Relaxed structures from a DFT study of the aqueous equilibrium [In(H2O)6]³⁺ + C2H3N4⁻ ⇌ [In(C2H4N4)(OH)(H2O)4]²⁺ + H2O; ligand, in any protonation state: 3-amino-1,2,4-triazole

They can include metastable forms and fragments. Learned potentials proposed many of the starting structures.

A dissolved species (2 C, 13 H, 1 In, 4 N and 5 O atoms, charge +2, singlet), relaxed in B3LYP-D4 in a continuum of water:
25
pbc="F F F"
In 0.544 0.857 -0.056
C -0.926 -3.12 -0.378
N -1.959 -2.66 0.399
C -1.693 -1.351 0.666
N -2.442 -0.52 1.393
N -0.536 -1.051 0.067
N -0.062 -2.171 -0.589
H -0.864 -4.14 -0.752
H -3.324 -0.829 1.788
H -2.122 0.45 1.499
O 1.82 -0.383 -1.443
O 2.046 0.27 1.536
O -0.757 1.796 1.241
O 2 2.51 -0.533
O -0.488 1.458 -1.979
H 2.255 3.048 0.236
H -0.931 2.324 -1.949
H 1.445 -1.296 -1.364
H 2.969 0.215 1.235
H -0.767 2.757 1.117
H -2.769 -3.192 0.715
H 1.669 3.139 -1.198
H 2.053 0.858 2.311
H 0.082 1.477 -2.767
H 2.757 -0.444 -1.195

A dissolved species (2 C, 15 H, 1 In, 4 N and 6 O atoms, charge +2, singlet), relaxed in B3LYP-D4 in a continuum of water:
28
pbc="F F F"
In 1.077 -0.42 -0.069
C -3.001 -0.335 -1.09
N -3.139 0.577 -0.079
C -1.902 0.765 0.453
N -1.613 1.573 1.481
N -1.057 -0.026 -0.217
N -1.761 -0.71 -1.193
H -3.827 -0.681 -1.708
H -2.317 2.237 1.792
H -0.631 1.815 1.623
O 0.682 -1.451 -2.159
O 0.853 -0.877 2.263
O 1.37 1.377 -1.643
O 3.075 -0.846 -0.065
O 1.307 1.641 1.085
O 0.554 -2.681 0.256
H 0.99 -3.295 -0.357
H 3.579 -0.028 0.063
H 1.631 2.328 0.477
H 0.176 -0.356 2.727
H 1.017 -0.925 -2.903
H 2.18 1.272 -2.171
H 0.652 1.446 -2.294
H 0.795 -2.974 1.15
H -0.302 -1.391 -2.21
H -3.998 1.044 0.212
H 1.929 1.622 1.831
H 1.68 -0.701 2.742

A dissolved species (2 C, 13 H, 1 In, 4 N and 5 O atoms, charge +2, singlet), relaxed in B3LYP-D4 in a continuum of water:
25
pbc="F F F"
In 0.014 -1.004 -0.182
C 0.762 3.182 -0.147
N -0.259 3.224 0.768
C -0.686 1.942 0.936
N -1.66 1.528 1.749
N 0.06 1.168 0.141
N 0.97 1.959 -0.536
H 1.305 4.064 -0.483
H -1.894 0.529 1.752
H -2.207 2.196 2.282
O 1.603 -1.404 1.375
O 1.798 -0.475 -1.456
O -1.623 -1.256 1.047
O 0.403 -3.103 -0.899
O -1.196 -0.808 -2.089
H -0.629 4.052 1.233
H 2.443 -1.758 1.033
H 1.33 -2.006 2.088
H 1.729 -0.73 -2.391
H 1.823 0.515 -1.434
H -1.696 -2.164 1.378
H 0.98 -3.619 -0.308
H -0.402 -3.638 -1.017
H -0.849 -1.297 -2.855
H -2.118 -1.099 -1.985

A dissolved species (2 C, 13 H, 1 In, 4 N and 5 O atoms, charge +2, singlet), relaxed in B3LYP-D4 in a continuum of water:
25
pbc="F F F"
In -0.854 0.759 0.634
C 1.814 -2.496 0.374
N 1.916 -2.19 -0.957
C 1.117 -1.11 -1.175
N 0.915 -0.523 -2.358
N 0.56 -0.784 -0.002
N 1.007 -1.667 0.966
H 2.343 -3.322 0.845
H 0.398 0.356 -2.382
H 1.494 -0.779 -3.151
O -0.831 -0.482 2.53
O -0.681 1.801 -1.397
O -2.187 2.061 1.478
O 0.959 2.024 1.206
O -2.492 -0.539 -0.267
H 2.478 -2.676 -1.655
H -0.619 0.016 3.337
H -0.086 -1.117 2.379
H -0.191 2.641 -1.364
H -1.539 2.009 -1.807
H -2.372 2.782 0.856
H 0.757 2.719 1.854
H 1.719 1.537 1.57
H -2.287 -0.944 -1.128
H -3.339 -0.077 -0.386

A dissolved species with 12 outer waters (2 C, 37 H, 1 In, 4 N and 17 O atoms, charge +2, singlet), relaxed in B3LYP-D4 in a continuum of water:
61
pbc="F F F"
In -0.323 -0.03 -0.62
C -1.378 -3.895 -2.105
N -2.529 -3.71 -1.387
C -2.433 -2.473 -0.832
N -3.359 -1.867 -0.074
N -1.264 -1.945 -1.206
N -0.603 -2.851 -2.012
H -1.16 -4.801 -2.667
H -4.119 -2.414 0.318
H -3.084 -0.977 0.362
O 1.282 -0.854 -1.987
O 0.596 -0.945 1.167
O -1.946 0.571 0.584
O 0.963 1.736 -0.424
O -1.15 1.069 -2.405
H 1.942 1.681 -0.268
H -1.509 1.941 -2.075
H 0.94 -1.743 -2.246
H 1.334 -1.602 1.088
H -2.451 1.253 0.113
H -3.325 -4.376 -1.287
H 0.587 2.511 0.07
H 0.927 -0.261 1.811
H -0.406 1.279 -3.019
H 2.193 -0.992 -1.555
O -4.647 -5.509 -1.136
H -5.493 -5.167 -1.466
H -4.83 -5.772 -0.219
O 3.569 2.509 -2.937
H 3.446 3.467 -3.012
H 2.732 2.115 -3.281
O 2.799 -2.491 1.381
H 2.777 -3.456 1.461
H 2.963 -2.133 2.292
O -0.356 3.702 0.817
H -0.651 3.209 1.629
H 0.035 4.536 1.119
O 3.061 -1.183 3.754
H 2.747 -1.643 4.547
H 2.419 -0.455 3.608
O -1.08 1.926 2.684
H -1.774 2.028 3.375
H -1.466 1.361 1.946
O 1.381 0.921 2.941
H 0.475 1.335 2.978
H 1.946 1.579 2.507
O 1.247 1.22 -3.782
H 1.265 0.984 -4.722
H 1.375 0.374 -3.291
O 3.626 1.594 -0.394
H 4.193 2.112 0.197
H 3.709 2 -1.299
O -2.971 2.266 4.687
H -3.388 1.433 4.962
H -3.713 2.83 4.418
O -2.132 3.281 -1.269
H -2.272 4.079 -1.8
H -1.52 3.548 -0.543
O 3.615 -1.114 -0.865
H 3.752 -0.178 -0.591
H 3.435 -1.614 -0.037

A dissolved species with 12 outer waters (2 C, 39 H, 1 In, 4 N and 18 O atoms, charge +2, singlet), relaxed in B3LYP-D4 in a continuum of water:
64
pbc="F F F"
In 0.198 -0.601 -0.029
C -2.449 2.579 -1.062
N -2.436 2.859 0.276
C -1.634 1.926 0.849
N -1.373 1.807 2.169
N -1.192 1.115 -0.115
N -1.711 1.535 -1.324
H -3.005 3.162 -1.793
H -1.499 2.642 2.75
H -0.561 1.196 2.369
O 2.04 0.836 -0.134
O -0.928 -2.429 1.073
O 0.575 -0.207 2.041
O 0.522 0.124 -2.335
O 1.659 -2.166 -0.439
O -1.564 -1.498 -1.304
H -2.928 3.636 0.774
H 2.667 0.704 0.613
H 2.575 0.849 -0.961
H -1.91 -2.282 0.997
H -0.759 -2.414 2.042
H 1.516 -0.028 2.208
H 0.502 -0.623 -2.982
H -0.27 0.672 -2.502
H 1.279 -3.082 -0.46
H 2.265 -2.065 -1.225
H -1.349 -2.312 -1.844
H -1.938 -0.852 -1.924
O 3.208 0.8 -2.612
H 2.27 0.832 -2.884
H 3.681 1.533 -3.077
O 3.459 0.366 2.163
H 3.885 1.108 2.619
H 4.11 -0.353 2.181
O -3.581 -1.884 1.187
H -3.843 -1.3 0.459
H -3.466 -1.287 1.97
O -2.994 -0.362 3.388
H -2.205 -0.883 3.663
H -2.602 0.449 3.001
O 3.26 -1.883 -2.564
H 3.452 -0.913 -2.636
H 4.11 -2.347 -2.602
O 0.929 -2.052 -3.96
H 1.005 -1.971 -4.922
H 1.853 -2.115 -3.616
O -1.922 4.192 3.866
H -1.223 4.837 4.06
H -2.327 3.999 4.727
O -3.568 4.903 1.763
H -4.5 4.783 2
H -3.063 4.722 2.591
O -0.898 -3.674 -2.699
H -0.442 -4.135 -1.963
H -0.186 -3.232 -3.215
O 4.626 2.794 -3.848
H 4.426 3.678 -3.501
H 4.455 2.863 -4.8
O -0.606 -1.751 3.717
H -0.04 -1.107 3.168
H -0.048 -2.087 4.433
O 0.254 -4.452 -0.295
H -0.3 -3.917 0.324
H 0.538 -5.241 0.189
